Relaxed structures from a DFT study of N2H4 adsorbed on bare C54-TiSi2(001)

They can include metastable forms and reference structures, such as a clean host or a free molecule. Learned potentials proposed many of the starting structures, and made any amorphous part.

A slab (64 Si and 32 Ti atoms), relaxed in optB88-vdW with the first 48 atoms held:
96
Lattice="12.6778 0 0 -1.7814 12.6219 0 0 0 23.2392" pbc="T T F"
Si 5.014 0.257 5.052
Ti 2.265 0.789 5.052
Si 12.195 1.321 5.052
Si 9.545 1.835 5.052
Ti 6.797 2.366 5.052
Si 4.05 2.899 5.052
Si 1.398 3.412 5.052
Ti 11.329 3.945 5.052
Si 8.581 4.476 5.052
Si 5.93 4.99 5.052
Ti 3.183 5.522 5.052
Si 0.434 6.054 5.052
Si 10.462 6.568 5.052
Ti 7.714 7.1 5.052
Si 4.966 7.632 5.052
Si 2.316 8.146 5.052
Ti -0.433 8.677 5.052
Si 9.498 9.21 5.052
Si 6.847 9.723 5.052
Ti 4.099 10.256 5.052
Si 1.351 10.787 5.052
Si -1.299 11.3 5.052
Ti 8.631 11.833 5.052
Si 5.883 12.365 5.052
Ti 0 0 7.201
Si 9.93 0.532 7.201
Si 7.279 1.046 7.201
Ti 4.532 1.578 7.201
Si 1.783 2.11 7.201
Si 11.811 2.623 7.201
Ti 9.063 3.156 7.201
Si 6.315 3.688 7.201
Si 3.665 4.201 7.201
Ti 0.916 4.733 7.201
Si 10.847 5.265 7.201
Si 8.196 5.779 7.201
Ti 5.448 6.311 7.201
Si 2.701 6.843 7.201
Si 0.049 7.357 7.201
Ti 9.98 7.889 7.201
Si 7.231 8.421 7.201
Si 4.581 8.934 7.201
Ti 1.834 9.466 7.201
Si -0.914 9.999 7.201
Si 9.113 10.512 7.201
Ti 6.364 11.045 7.201
Si 3.617 11.576 7.201
Si 0.966 12.089 7.201
Si 0.924 1.052 9.33
Si 8.243 2.045 9.334
Si 5.353 2.668 9.328
Ti 2.715 3.155 9.339
Si -0.043 3.72 9.344
Si 4.515 5.287 9.339
Si 6.398 7.326 9.345
Ti 8.19 9.459 9.315
Si 5.426 10.021 9.344
Si 3.604 0.597 9.442
Ti 10.866 1.576 9.447
Si 9.961 4.217 9.4
Ti 7.271 4.724 9.407
Si 1.848 5.716 9.355
Ti 11.78 6.308 9.364
Si 9.052 6.878 9.376
Ti 3.639 7.901 9.404
Si 0.937 8.377 9.353
Si 10.94 8.901 9.364
Si 2.772 10.531 9.378
Ti 0.049 11.023 9.437
Si 9.992 11.557 9.35
Si 7.326 12.011 9.382
Ti 6.343 0.012 9.472
Si 6.862 2.537 11.232
Ti 0.285 2.346 11.429
Ti 1.479 6.992 11.446
Ti 5.935 8.647 11.443
Si 11.452 0.063 11.497
Ti 8.705 0.71 11.508
Si 10.055 3.07 11.535
Ti 4.801 3.994 11.479
Si -0.416 4.907 11.483
Ti 9.579 5.646 11.516
Si 6.778 6.141 11.48
Si 4.25 6.516 11.478
Si 11.313 7.652 11.535
Si 8.633 8.275 11.539
Si 0.562 9.429 11.527
Si 3.149 9.368 11.527
Ti 10.535 10.236 11.468
Ti 2.169 11.825 11.504
Si -0.467 12.595 11.477
Si 2.077 4.269 11.585
Si 7.841 10.665 11.579
Si 5.322 11.118 11.556
Si 3.049 1.974 11.675
Si 6.086 0.484 12.245
